Relaxed structures: P4/mbm RbAlF4(100) on Pnma Li3PO4(110)

2 cells of RbAlF4(100) on 1 of Li3PO4(110), with [010] along [001]; the film is strained by −3.4% and −3.9% in the plane and +2.5% along its normal. The learned potential PET-MAD placed the film on the substrate, for up to three pairs of terminations. DFT then relaxed up to 6 Å on each side of the interface, with the rest of the substrate held and the rest of the film rigid, and the same atoms of each slab alone.

The interface (16 Al, 64 F, 42 Li, 56 O, 14 P and 16 Rb atoms), relaxed in r2SCAN+rVV10:
208
Lattice="4.8759 0 0 0 12.0431 0 0 0 53.76" pbc="T T F"
O 3.942 11.068 6.939
O 3.852 1.557 7.046
Li 0.931 10.881 6.955
O 1.859 0.184 7.749
P 3.39 0.255 7.683
Li 3.801 3.116 7.702
Li 3.952 9.427 7.752
O 0.965 9.145 7.949
O 3.912 0.215 9.175
Li 0.955 0.138 9.344
O 3.046 9.145 9.374
P 1.498 9.166 9.382
O 3.427 3.5 9.481
O 3.429 6.008 9.616
Li 1.571 6.253 9.592
Li 1.54 3.162 9.671
O 1.006 7.896 10.143
O 0.625 4.711 10.228
O 1.008 10.407 10.152
Li 3.878 10.666 10.241
Li 3.421 1.599 10.289
P 3.947 4.735 10.271
Li 3.935 7.754 10.269
O 1.46 1.585 10.572
O 3.474 4.654 11.738
P 0.927 1.576 12.02
O 4.261 1.583 11.998
Li 1.465 4.618 12.034
Li 0.954 10.631 12.024
Li 0.966 7.75 12.085
O 3.867 7.925 12.205
O 3.874 10.457 12.223
O 1.435 0.316 12.733
O 1.432 2.839 12.746
Li 3.391 0.134 12.915
Li 3.429 3.062 12.876
Li 3.923 6.148 12.929
O 1.822 9.198 12.943
P 3.365 9.186 12.936
O 1.004 6.079 13.177
O 3.872 9.186 14.393
P 1.511 6.079 14.634
O 3.054 6.066 14.627
Li 0.953 9.117 14.641
Li 1.447 0.16 14.694
Li 1.485 3.088 14.655
O 3.444 0.383 14.824
O 3.441 2.906 14.836
O 1.004 4.811 15.353
O 1.006 7.333 15.365
Li 3.923 4.629 15.534
Li 3.885 7.557 15.495
Li 3.391 10.643 15.548
P 3.949 1.638 15.555
O 0.616 1.651 15.562
O 1.435 10.574 15.796
O 3.441 1.638 17.012
O 4.26 10.561 17.246
Li 1.485 1.569 17.26
Li 0.99 4.655 17.313
Li 0.953 7.583 17.274
P 0.927 10.574 17.253
O 3.87 4.878 17.443
O 3.872 7.401 17.456
O 1.435 9.306 17.972
O 1.432 11.829 17.985
Li 3.429 0.009 18.115
Li 3.923 3.095 18.168
O 1.822 6.146 18.182
P 3.365 6.133 18.175
Li 3.391 9.124 18.154
O 1.004 3.026 18.416
O 3.872 6.133 19.632
Li 1.485 0.035 19.894
P 1.511 3.026 19.873
O 3.054 3.013 19.866
Li 0.953 6.064 19.88
Li 1.447 9.15 19.933
O 3.452 9.35 20.037
O 3.446 11.89 20.041
O 1.004 1.755 20.591
O 1.008 4.28 20.613
Li 3.898 4.488 20.725
Li 3.921 1.578 20.757
Li 3.416 7.586 20.81
O 0.609 10.628 20.802
P 3.941 10.618 20.76
O 1.415 7.558 21.06
O 3.39 10.611 22.202
P 0.962 7.49 22.54
Li 1.428 10.542 22.52
Li 0.975 1.613 22.564
O 3.838 1.828 22.64
Li 0.96 4.498 22.563
O 4.28 7.518 22.584
O 3.857 4.353 22.667
O 1.483 6.209 23.188
Li 3.842 0.016 23.335
Li 3.347 6.025 23.314
O 1.497 8.719 23.319
Li 3.402 9.059 23.251
P 3.384 3.081 23.416
O 1.837 3.081 23.502
O 0.866 12.033 23.603
O 3.98 3.071 24.831
P 1.418 11.82 25.037
O 2.945 11.875 24.957
Li 0.997 2.863 25.202
Li 1.217 8.757 25.255
Li 3.896 1.31 25.58
O 0.924 10.515 25.617
O 0.885 0.985 25.917
F 0.229 7.518 26.311
F 2.455 8.352 26.731
F 3.153 1.417 27.139
F 1.341 3.178 27.061
Rb 3.824 4.402 27.458
Rb 3.787 10.672 27.511
Al 1.504 1.509 27.703
Al 1.306 7.519 27.693
F 1.475 5.841 27.855
F 1.387 11.887 28.188
F 0.01 8.131 28.733
F 0.041 1.911 28.769
F 2.353 7.868 29.184
F 2.365 2.061 29.316
F 3.938 6.073 29.95
F 3.765 0.029 30.107
Al 3.874 1.752 30.277
Rb 1.492 4.663 30.326
Al 3.841 7.77 30.267
Rb 1.347 10.717 30.45
F 3.973 3.493 30.481
F 3.772 9.487 30.465
F 0.474 1.573 31.348
F 0.452 7.668 31.331
F 2.891 7.56 31.823
F 2.923 1.64 31.882
Al 1.419 1.631 32.914
F 1.42 3.37 32.912
Rb 3.857 4.641 32.915
F 1.42 5.913 32.917
Al 1.419 7.652 32.914
F 1.42 9.391 32.912
Rb 3.857 10.662 32.915
F 1.42 11.935 32.917
F 4.799 1.631 33.945
F 4.799 7.652 33.945
F 2.361 1.632 34.483
F 2.361 7.654 34.483
Al 3.857 1.631 35.514
F 3.859 3.37 35.514
Rb 1.419 4.641 35.515
F 3.856 5.914 35.515
Al 3.857 7.652 35.514
F 3.859 9.391 35.514
Rb 1.419 10.662 35.515
F 3.856 11.935 35.515
F 0.477 1.629 36.545
F 0.477 7.65 36.545
F 2.915 1.63 37.084
F 2.915 7.652 37.084
Al 1.419 1.631 38.114
F 1.42 3.37 38.111
Rb 3.857 4.641 38.114
F 1.42 5.913 38.117
Al 1.419 7.652 38.114
F 1.42 9.391 38.111
Rb 3.857 10.662 38.114
F 1.42 11.935 38.117
F 4.799 1.631 39.145
F 4.799 7.652 39.145
F 2.361 1.632 39.683
F 2.361 7.654 39.683
Al 3.857 1.631 40.714
F 3.859 3.37 40.714
Rb 1.419 4.641 40.714
F 3.856 5.914 40.714
Al 3.857 7.652 40.714
F 3.859 9.391 40.714
Rb 1.419 10.662 40.714
F 3.856 11.935 40.714
F 0.469 1.594 41.785
F 0.469 7.615 41.785
F 2.906 1.588 42.299
F 2.906 7.61 42.299
F 1.42 3.508 43.12
F 1.42 9.529 43.12
Al 1.434 1.778 43.343
Al 1.434 7.8 43.343
Rb 3.809 4.767 43.386
Rb 3.809 10.789 43.386
F 1.333 0.069 43.65
F 1.333 6.091 43.65
F 4.801 2.036 44.384
F 4.801 8.058 44.384
F 2.44 2.027 44.844
F 2.44 8.048 44.844
F 3.453 0.003 45.928
Al 3.93 1.658 45.889
F 3.453 6.025 45.928
Al 3.93 7.679 45.889
Rb 1.17 4.593 46.454
Rb 1.17 10.615 46.454
F 3.578 3.125 46.708
F 3.578 9.147 46.708
F 0.49 1.345 46.806
F 0.49 7.367 46.806

The slab of Pnma Li3PO4(110) alone (42 Li, 56 O and 14 P atoms), relaxed in r2SCAN+rVV10:
112
Lattice="4.8759 0 0 0 12.0431 0 0 0 32" pbc="T T F"
O 3.942 11.068 6.542
O 3.852 1.557 6.649
Li 0.931 10.881 6.558
P 3.39 0.255 7.286
Li 3.801 3.116 7.305
O 1.859 0.184 7.351
Li 3.952 9.427 7.355
O 0.965 9.145 7.552
O 3.912 0.215 8.778
Li 0.955 0.138 8.947
O 3.046 9.145 8.977
P 1.498 9.166 8.984
O 3.427 3.5 9.084
O 3.429 6.008 9.219
Li 1.571 6.253 9.194
Li 1.54 3.162 9.273
O 1.006 7.896 9.746
O 0.625 4.711 9.831
O 1.008 10.407 9.755
Li 3.878 10.666 9.843
Li 3.421 1.599 9.892
P 3.947 4.735 9.874
Li 3.935 7.754 9.872
O 1.46 1.585 10.175
O 3.474 4.654 11.34
P 0.927 1.576 11.623
O 4.261 1.583 11.601
Li 1.465 4.618 11.637
Li 0.954 10.631 11.627
Li 0.966 7.75 11.688
O 3.867 7.925 11.807
O 3.874 10.457 11.826
O 1.435 0.316 12.336
O 1.432 2.839 12.348
Li 3.391 0.134 12.518
Li 3.429 3.062 12.479
Li 3.923 6.148 12.532
O 1.822 9.198 12.546
P 3.365 9.186 12.539
O 1.004 6.079 12.779
O 3.872 9.186 13.996
P 1.511 6.079 14.237
O 3.054 6.066 14.229
Li 0.953 9.117 14.243
Li 1.447 0.16 14.297
Li 1.485 3.088 14.257
O 3.444 0.383 14.427
O 3.441 2.906 14.439
O 1.004 4.811 14.956
O 1.006 7.333 14.968
Li 3.923 4.629 15.137
Li 3.885 7.557 15.098
P 3.949 1.638 15.158
O 0.616 1.651 15.165
Li 3.391 10.643 15.151
O 1.435 10.574 15.399
O 3.441 1.638 16.615
O 4.26 10.561 16.849
Li 1.485 1.569 16.863
Li 0.99 4.655 16.916
Li 0.953 7.583 16.877
P 0.927 10.574 16.856
O 3.87 4.878 17.046
O 3.872 7.401 17.058
O 1.435 9.306 17.575
O 1.432 11.829 17.587
Li 3.429 0.009 17.718
Li 3.923 3.095 17.77
O 1.822 6.146 17.785
P 3.365 6.133 17.777
Li 3.391 9.124 17.757
O 1.004 3.026 18.018
O 3.872 6.133 19.235
Li 1.485 0.035 19.496
P 1.511 3.026 19.476
O 3.054 3.013 19.468
Li 0.953 6.064 19.482
Li 1.447 9.15 19.535
O 3.449 11.889 19.639
O 3.45 9.352 19.659
O 1.002 1.755 20.189
O 1.009 4.286 20.209
Li 3.904 4.465 20.341
Li 3.918 1.576 20.383
Li 3.413 7.583 20.395
O 0.615 10.628 20.401
P 3.947 10.629 20.371
O 1.403 7.556 20.68
O 3.407 10.636 21.816
P 0.935 7.484 22.15
Li 1.448 10.613 22.122
Li 0.987 1.56 22.179
Li 0.942 4.471 22.158
O 4.253 7.508 22.198
O 3.853 1.809 22.253
O 3.864 4.321 22.288
O 1.455 6.213 22.814
Li 3.348 9.062 22.753
Li 3.313 5.97 22.869
O 1.458 8.725 22.932
P 3.37 3.044 23.038
Li 3.907 0.033 23.064
O 1.821 3.069 23.052
O 0.952 12.003 23.234
O 3.909 3.04 24.469
Li 0.918 2.795 24.682
Li 1.104 9.07 24.73
P 1.473 11.949 24.725
O 3.005 12.016 24.663
O 1.007 10.647 25.359
O 0.926 1.139 25.47
Li 3.928 1.318 25.48

The strained slab of P4/mbm RbAlF4(100) alone (16 Al, 64 F and 16 Rb atoms), relaxed in r2SCAN+rVV10:
96
Lattice="4.8759 0 0 0 12.0431 0 0 0 33.6" pbc="T T F"
F 2.939 1.272 6.846
F 2.938 7.293 6.846
F 1.143 3.046 6.891
F 1.145 9.07 6.895
Rb 3.618 4.509 7.171
Rb 3.619 10.532 7.168
Al 1.496 1.599 7.738
F 1.016 5.969 7.728
Al 1.496 7.62 7.738
F 1.016 11.99 7.731
F 0.004 1.984 8.774
F 0.003 8.009 8.773
F 2.363 2.004 9.238
F 2.363 8.021 9.239
F 3.768 0.044 10.005
F 3.772 6.065 10.006
Rb 1.373 4.734 10.243
Rb 1.37 10.755 10.245
Al 3.875 1.756 10.272
Al 3.876 7.777 10.272
F 3.864 3.487 10.479
F 3.861 9.508 10.479
F 0.476 1.582 11.312
F 0.477 7.605 11.312
F 2.916 1.593 11.84
F 2.915 7.614 11.839
Al 1.422 1.627 12.892
F 1.423 3.366 12.889
Rb 3.86 4.637 12.892
F 1.423 5.91 12.895
Al 1.422 7.648 12.892
F 1.423 9.387 12.889
Rb 3.86 10.658 12.892
F 1.423 11.931 12.895
F 4.802 1.627 13.923
F 4.802 7.648 13.923
F 2.364 1.628 14.461
F 2.364 7.65 14.461
Al 3.86 1.627 15.492
F 3.862 3.366 15.491
Rb 1.422 4.637 15.492
F 3.86 5.91 15.492
Al 3.86 7.648 15.492
F 3.862 9.387 15.491
Rb 1.422 10.658 15.492
F 3.86 11.931 15.492
F 0.481 1.625 16.522
F 0.481 7.646 16.522
F 2.919 1.626 17.061
F 2.919 7.648 17.061
Al 1.422 1.627 18.091
F 1.423 3.366 18.089
Rb 3.86 4.637 18.092
F 1.423 5.91 18.095
Al 1.422 7.648 18.091
F 1.423 9.387 18.089
Rb 3.86 10.658 18.092
F 1.423 11.931 18.095
F 4.802 1.627 19.122
F 4.802 7.648 19.122
F 2.364 1.628 19.661
F 2.364 7.65 19.661
Al 3.86 1.627 20.691
F 3.862 3.366 20.691
Rb 1.422 4.637 20.692
F 3.86 5.91 20.692
Al 3.86 7.648 20.691
F 3.862 9.387 20.691
Rb 1.422 10.658 20.692
F 3.86 11.931 20.692
F 0.472 1.59 21.763
F 0.472 7.611 21.763
F 2.909 1.584 22.276
F 2.909 7.606 22.276
F 1.423 3.503 23.098
F 1.423 9.525 23.098
Al 1.437 1.774 23.321
Al 1.437 7.795 23.321
Rb 3.812 4.763 23.363
Rb 3.812 10.784 23.363
F 1.336 0.065 23.627
F 1.336 6.087 23.627
F 4.804 2.032 24.361
F 4.804 8.054 24.361
F 2.443 2.023 24.822
F 2.443 8.044 24.822
F 3.456 -0.001 25.905
Al 3.933 1.654 25.866
F 3.456 6.021 25.905
Al 3.933 7.675 25.866
Rb 1.173 4.589 26.432
Rb 1.173 10.611 26.432
F 3.582 3.121 26.686
F 3.582 9.143 26.686
F 0.493 1.341 26.783
F 0.493 7.363 26.783

The interface (16 Al, 64 F, 42 Li, 56 O, 14 P and 16 Rb atoms), relaxed in r2SCAN+rVV10:
208
Lattice="4.8759 0 0 0 12.0431 0 0 0 53.76" pbc="T T F"
Li 0.931 10.881 6.708
O 3.942 11.068 6.692
O 3.852 1.557 6.799
P 3.39 0.255 7.436
O 1.859 0.184 7.502
Li 3.801 3.116 7.455
Li 3.952 9.427 7.505
O 0.965 9.145 7.702
O 3.912 0.215 8.928
Li 0.955 0.138 9.097
O 3.046 9.145 9.127
P 1.498 9.166 9.135
O 3.427 3.5 9.234
Li 1.571 6.253 9.345
Li 1.54 3.162 9.424
O 3.429 6.008 9.369
O 1.006 7.896 9.896
O 1.008 10.407 9.905
Li 3.421 1.599 10.042
O 0.625 4.711 9.981
P 3.947 4.735 10.024
Li 3.935 7.754 10.022
Li 3.878 10.666 9.993
O 1.46 1.585 10.325
O 3.474 4.654 11.491
P 0.927 1.576 11.773
O 4.261 1.583 11.751
Li 1.465 4.618 11.787
Li 0.966 7.75 11.838
Li 0.954 10.631 11.777
O 3.867 7.925 11.958
O 3.874 10.457 11.976
O 1.435 0.316 12.486
O 1.432 2.839 12.499
Li 3.429 3.062 12.629
Li 3.391 0.134 12.668
Li 3.923 6.148 12.682
O 1.822 9.198 12.696
P 3.365 9.186 12.689
O 1.004 6.079 12.93
O 3.872 9.186 14.146
Li 1.447 0.16 14.447
Li 1.485 3.088 14.408
P 1.511 6.079 14.387
O 3.054 6.066 14.38
Li 0.953 9.117 14.394
O 3.444 0.383 14.577
O 3.441 2.906 14.589
O 1.004 4.811 15.106
O 1.006 7.333 15.118
Li 3.885 7.557 15.248
P 3.949 1.638 15.308
O 0.616 1.651 15.315
Li 3.923 4.629 15.287
Li 3.391 10.643 15.301
O 1.435 10.574 15.549
O 3.441 1.638 16.765
Li 1.485 1.569 17.013
Li 0.953 7.583 17.027
P 0.927 10.574 17.006
O 4.26 10.561 16.999
Li 0.99 4.655 17.066
O 3.87 4.878 17.196
O 3.872 7.401 17.209
O 1.435 9.306 17.725
O 1.432 11.829 17.738
Li 3.429 0.009 17.868
Li 3.923 3.095 17.921
O 1.822 6.146 17.935
P 3.365 6.133 17.928
Li 3.391 9.124 17.907
O 1.004 3.026 18.169
O 3.872 6.133 19.385
Li 1.485 0.035 19.647
P 1.511 3.026 19.626
O 3.054 3.013 19.619
Li 0.953 6.064 19.633
Li 1.447 9.15 19.686
O 3.449 9.348 19.793
O 3.443 11.887 19.8
O 1.007 1.753 20.343
O 1.008 4.28 20.365
Li 3.927 1.58 20.509
Li 3.899 4.491 20.473
P 3.939 10.615 20.517
Li 3.401 7.581 20.564
O 0.607 10.628 20.557
O 1.395 7.56 20.821
O 3.392 10.606 21.962
Li 1.001 1.61 22.319
Li 0.958 4.499 22.311
P 0.929 7.493 22.297
O 4.247 7.514 22.336
Li 1.425 10.539 22.277
O 3.872 1.843 22.39
O 3.855 4.37 22.405
O 1.448 6.213 22.95
Li 3.36 9.047 23.008
Li 3.893 0.026 23.072
Li 3.311 6.027 23.076
O 1.449 8.725 23.081
O 1.857 3.082 23.244
P 3.404 3.095 23.16
O 0.91 12.025 23.373
O 4.005 3.105 24.572
O 3.027 11.943 24.687
P 1.505 11.847 24.795
Li 1.02 2.893 24.942
Li 1.203 8.753 25.049
Li 3.968 1.349 25.321
O 1.094 10.531 25.413
O 0.947 1.004 25.669
F 2.454 7.751 26.087
F 0.162 8.187 26.605
F 1.326 3.208 26.783
F 3.218 1.458 26.87
Rb 3.847 10.677 27.234
Rb 3.795 4.428 27.251
Al 1.561 1.558 27.446
Al 1.474 7.565 27.523
F 1.374 5.88 27.674
F 1.451 11.95 27.973
F 2.849 8.074 28.541
F 0.129 1.969 28.62
F 2.457 2.218 28.951
F 0.52 7.986 29.045
F 3.839 0.069 29.792
F 3.9 6.091 29.776
Al 3.85 1.785 30.041
Rb 1.501 4.689 30.15
Al 3.893 7.791 30.096
F 4.003 3.508 30.328
F 3.869 9.512 30.296
Rb 1.427 10.781 30.257
F 2.417 7.62 31.16
F 2.555 1.609 31.312
F 0.11 1.556 31.518
F 4.854 7.605 31.659
Al 1.458 1.627 32.749
F 1.458 3.366 32.746
Rb 3.896 4.637 32.75
Al 1.458 7.649 32.749
F 1.458 9.388 32.746
Rb 3.896 10.659 32.75
F 1.457 5.91 32.752
F 1.457 11.931 32.752
F 2.954 1.627 33.78
F 2.954 7.648 33.78
F 0.516 1.628 34.318
F 0.516 7.65 34.318
Al 3.896 1.627 35.349
F 3.894 3.366 35.349
Rb 1.458 4.637 35.349
F 3.897 5.91 35.349
Al 3.896 7.649 35.349
F 3.894 9.388 35.349
Rb 1.458 10.659 35.349
F 3.897 11.932 35.349
F 2.4 1.625 36.379
F 2.4 7.647 36.379
F 4.838 1.627 36.919
F 4.838 7.648 36.919
Al 1.458 1.627 37.949
F 1.458 3.366 37.946
Rb 3.896 4.637 37.949
Al 1.458 7.649 37.949
F 1.458 9.388 37.946
Rb 3.896 10.659 37.949
F 1.457 5.91 37.952
F 1.457 11.931 37.952
F 2.954 1.627 38.98
F 2.954 7.648 38.98
F 0.516 1.628 39.518
F 0.516 7.65 39.518
Al 3.896 1.627 40.549
F 3.894 3.366 40.548
Rb 1.458 4.637 40.549
F 3.897 5.91 40.549
Al 3.896 7.649 40.549
F 3.894 9.388 40.548
Rb 1.458 10.659 40.549
F 3.897 11.932 40.549
F 2.413 1.541 41.631
F 2.413 7.562 41.631
F 4.856 1.623 42.13
F 4.856 7.645 42.13
F 1.478 3.522 42.917
F 1.478 9.543 42.917
Al 1.471 1.799 43.172
Al 1.471 7.821 43.172
Rb 3.855 4.789 43.263
Rb 3.855 10.811 43.263
F 1.386 0.104 43.572
F 1.386 6.126 43.572
F 2.978 1.962 44.2
F 2.978 7.984 44.2
F 0.463 2.195 44.683
F 0.463 8.217 44.683
F 3.446 0.116 45.791
Al 4.002 1.747 45.754
F 3.446 6.137 45.791
Al 4.002 7.769 45.754
F 3.374 3.229 46.334
F 3.374 9.251 46.334
Rb 1.083 4.785 46.465
Rb 1.083 10.807 46.465
F 0.243 1.474 47.053
F 0.243 7.496 47.053

The strained slab of P4/mbm RbAlF4(100) alone (16 Al, 64 F and 16 Rb atoms), relaxed in r2SCAN+rVV10:
96
Lattice="4.8759 0 0 0 12.0431 0 0 0 34.56" pbc="T T F"
F 2.742 1.275 6.924
F 2.753 7.304 6.931
F 0.936 3.039 7.472
Rb 3.556 4.624 7.471
F 0.936 9.059 7.467
Rb 3.553 10.641 7.457
Al 1.577 1.615 8.156
F 1.029 6.011 8.188
Al 1.581 7.64 8.156
F 1.021 12.031 8.191
F 2.875 2.154 9.236
F 2.873 8.188 9.239
F 0.519 1.909 9.685
F 0.516 7.93 9.68
F 3.811 0.069 10.378
F 3.806 6.094 10.369
Al 3.907 1.77 10.73
Rb 1.42 4.732 10.677
Al 3.907 7.793 10.729
Rb 1.425 10.753 10.676
F 3.923 3.495 10.969
F 3.929 9.516 10.974
F 2.413 1.619 11.776
F 2.415 7.641 11.777
F 4.848 1.536 12.279
F 4.848 7.552 12.277
Al 1.458 1.623 13.348
F 1.457 3.362 13.346
Rb 3.895 4.633 13.349
Al 1.458 7.644 13.348
F 1.457 9.383 13.346
Rb 3.895 10.654 13.349
F 1.457 5.905 13.351
F 1.457 11.927 13.351
F 2.954 1.622 14.379
F 2.954 7.644 14.379
F 0.516 1.624 14.917
F 0.516 7.646 14.917
Al 3.895 1.623 15.948
F 3.894 3.362 15.948
Rb 1.458 4.633 15.949
F 3.896 5.905 15.949
Al 3.895 7.644 15.948
F 3.894 9.383 15.948
Rb 1.458 10.654 15.949
F 3.896 11.927 15.949
F 2.399 1.621 16.979
F 2.399 7.642 16.979
F 4.837 1.622 17.518
F 4.837 7.644 17.518
Al 1.458 1.623 18.548
F 1.457 3.362 18.545
Rb 3.895 4.633 18.549
Al 1.458 7.644 18.548
F 1.457 9.383 18.545
Rb 3.895 10.654 18.549
F 1.457 5.905 18.551
F 1.457 11.927 18.551
F 2.954 1.622 19.579
F 2.954 7.644 19.579
F 0.516 1.624 20.117
F 0.516 7.646 20.117
Al 3.895 1.623 21.148
F 3.894 3.362 21.147
Rb 1.458 4.633 21.148
F 3.896 5.905 21.148
Al 3.895 7.644 21.148
F 3.894 9.383 21.147
Rb 1.458 10.654 21.148
F 3.896 11.927 21.148
F 2.412 1.536 22.23
F 2.412 7.558 22.23
F 4.856 1.619 22.729
F 4.856 7.64 22.729
F 1.478 3.517 23.516
F 1.478 9.539 23.516
Al 1.471 1.795 23.771
Al 1.471 7.816 23.771
Rb 3.854 4.785 23.863
Rb 3.854 10.806 23.863
F 1.385 0.1 24.172
F 1.385 6.121 24.172
F 2.978 1.958 24.799
F 2.978 7.979 24.799
F 0.462 2.191 25.282
F 0.462 8.212 25.282
F 3.446 0.111 26.39
Al 4.002 1.742 26.353
F 3.446 6.133 26.39
Al 4.002 7.764 26.353
F 3.373 3.225 26.934
F 3.373 9.246 26.934
Rb 1.083 4.781 27.065
Rb 1.083 10.803 27.065
F 0.243 1.47 27.652
F 0.243 7.491 27.652

The interface (16 Al, 64 F, 42 Li, 56 O, 14 P and 16 Rb atoms), relaxed in r2SCAN+rVV10:
208
Lattice="4.8759 0 0 0 12.0431 0 0 0 53.76" pbc="T T F"
Li 4.011 8.983 6.753
O 0.94 9.011 6.865
P 1.454 9.131 8.297
O 3.021 9.152 8.281
Li 1.506 3.213 8.538
O 3.414 3.466 8.483
Li 1.541 6.204 8.505
O 3.398 5.993 8.576
O 0.941 10.382 9.016
O 1.008 7.872 9.104
O 0.609 4.723 9.195
P 3.927 4.709 9.225
Li 3.892 7.681 9.245
Li 3.359 1.81 9.325
Li 3.947 10.436 9.289
O 1.479 1.611 9.5
O 3.47 4.662 10.711
O 4.272 1.546 10.914
P 0.948 1.575 10.939
Li 0.986 10.658 10.914
Li 1.465 4.617 10.96
Li 0.968 7.73 11.037
O 3.848 7.936 11.142
O 3.874 10.461 11.168
O 1.451 0.313 11.673
O 1.413 2.841 11.697
Li 3.446 3.058 11.828
Li 3.402 0.142 11.869
Li 3.912 6.143 11.866
O 1.811 9.221 11.888
P 3.353 9.192 11.884
O 1.002 6.082 12.112
O 3.872 9.186 13.333
Li 1.447 0.16 13.634
Li 1.485 3.088 13.594
P 1.511 6.079 13.574
O 3.054 6.066 13.566
Li 0.953 9.117 13.58
O 3.444 0.383 13.764
O 3.441 2.906 13.776
O 1.004 4.811 14.293
O 1.006 7.333 14.305
Li 3.885 7.557 14.435
P 3.949 1.638 14.495
O 0.616 1.651 14.502
Li 3.923 4.629 14.474
Li 3.391 10.643 14.488
O 1.435 10.574 14.736
O 3.441 1.638 15.952
Li 1.485 1.569 16.2
Li 0.953 7.583 16.214
P 0.927 10.574 16.193
O 4.26 10.561 16.186
Li 0.99 4.655 16.253
O 3.87 4.878 16.383
O 3.872 7.401 16.395
O 1.435 9.306 16.912
O 1.432 11.829 16.924
Li 3.429 0.009 17.055
Li 3.923 3.095 17.108
O 1.822 6.146 17.122
P 3.365 6.133 17.114
Li 3.391 9.124 17.094
O 1.004 3.026 17.355
O 3.872 6.133 18.572
Li 1.485 0.035 18.833
P 1.511 3.026 18.812
O 3.054 3.013 18.805
Li 0.953 6.064 18.819
Li 1.447 9.15 18.872
O 3.444 9.373 19.003
O 3.441 11.896 19.015
O 1.004 1.758 19.532
O 1.006 4.281 19.544
Li 3.923 1.576 19.713
Li 3.885 4.504 19.674
Li 3.391 7.59 19.727
O 0.616 10.641 19.741
P 3.949 10.628 19.734
O 1.435 7.521 19.975
O 3.448 10.653 21.195
P 0.903 7.529 21.412
O 4.236 7.494 21.426
Li 1.496 10.626 21.413
Li 0.973 4.51 21.497
Li 1.006 1.627 21.564
O 3.863 1.829 21.664
O 3.876 4.355 21.678
O 1.4 8.825 22.07
O 1.427 6.292 22.177
Li 3.388 9.028 22.201
P 3.399 3.09 22.442
Li 3.927 0.052 22.455
O 1.843 3.11 22.498
Li 3.415 6.063 22.451
O 1.066 11.985 22.696
Li 1.308 9.217 23.799
O 3.956 3.081 23.868
Li 1.463 6.439 24.063
O 3.395 9.101 24.102
O 3.095 0.018 24.215
Li 0.96 2.926 24.23
P 1.547 12.022 24.172
O 3.303 6.574 24.374
O 0.973 1.181 24.912
O 0.546 7.824 24.896
P 3.877 7.876 24.924
O 1.068 10.73 24.896
Li 3.933 1.56 25.035
Li 4.008 10.68 25.193
Li 1.726 9.152 25.914
O 3.327 8.172 26.348
F 0.66 3.358 26.83
F 3.66 1.702 26.925
F 3.721 10.604 27.23
F 0.758 9.025 27.291
Rb 1.496 6.168 27.627
Rb 1.407 0.087 27.652
Al 4.149 3.092 27.844
F 3.733 4.728 27.899
Al 4.032 8.938 27.959
F 4.105 7.307 28.528
F 2.687 2.723 28.937
F 2.552 9.226 28.962
F 0.191 2.604 29.28
F 0.038 9.489 29.542
F 1.473 4.61 30.215
F 1.45 7.359 30.349
Al 1.636 2.905 30.438
Al 1.565 9.087 30.496
Rb 4.076 11.983 30.514
F 1.659 1.19 30.605
Rb 3.921 5.902 30.602
F 1.705 10.812 30.685
F 3.083 3.062 31.511
F 3.075 8.92 31.536
F 0.628 3.005 31.998
F 0.653 9.007 32.093
F 4.026 1.246 33.102
Al 4.026 2.985 33.099
F 4.026 4.724 33.097
Rb 1.588 5.995 33.1
F 4.026 7.268 33.102
Al 4.026 9.007 33.099
F 4.026 10.746 33.097
Rb 1.588 12.017 33.1
F 2.529 2.985 34.13
F 2.529 9.007 34.13
F 0.092 2.987 34.668
F 0.092 9.008 34.668
F 1.587 1.247 35.7
Al 1.588 2.985 35.699
F 1.589 4.724 35.699
Rb 4.026 5.995 35.7
F 1.587 7.268 35.7
Al 1.588 9.007 35.699
F 1.589 10.746 35.699
Rb 4.026 12.017 35.7
F 3.084 2.983 36.73
F 3.084 9.005 36.73
F 0.646 2.985 37.269
F 0.646 9.006 37.269
F 4.026 1.246 38.302
Al 4.026 2.985 38.299
F 4.026 4.724 38.296
Rb 1.588 5.995 38.3
F 4.026 7.268 38.302
Al 4.026 9.007 38.299
F 4.026 10.746 38.296
Rb 1.588 12.017 38.3
F 2.529 2.985 39.33
F 2.529 9.007 39.33
F 0.092 2.987 39.868
F 0.092 9.008 39.868
F 1.587 1.247 40.899
Al 1.588 2.985 40.899
F 1.589 4.724 40.898
Rb 4.026 5.995 40.899
F 1.587 7.268 40.899
Al 1.588 9.007 40.899
F 1.589 10.746 40.898
Rb 4.026 12.017 40.899
F 3.075 2.948 41.97
F 3.075 8.97 41.97
F 0.636 2.943 42.484
F 0.636 8.964 42.484
F 4.027 4.862 43.305
F 4.027 10.884 43.305
Al 4.04 3.132 43.528
Al 4.04 9.154 43.528
Rb 1.54 0.1 43.571
Rb 1.54 6.121 43.571
F 3.939 1.423 43.835
F 3.939 7.445 43.835
F 2.531 3.391 44.569
F 2.531 9.412 44.569
F 0.171 3.381 45.029
F 0.171 9.403 45.029
F 1.184 1.358 46.113
Al 1.661 3.012 46.074
F 1.184 7.379 46.113
Al 1.661 9.034 46.074
Rb 3.776 5.948 46.639
Rb 3.776 11.969 46.639
F 1.309 4.48 46.893
F 1.309 10.501 46.893
F 3.096 2.7 46.991
F 3.096 8.721 46.991
